Relaxed crystal structures

Co4Ni3 (P63/m), relaxed in r2SCAN:
{"group": "P6_3/m", "cell": {"a": 6.553, "c": 3.988}, "sites": [["Co", "2c", "1/3", "2/3", 0.25], ["Co", "6h", 0.4772, 0.0951, 0.25], ["Ni", "6h", 0.0484, 0.8116, 0.25]]}
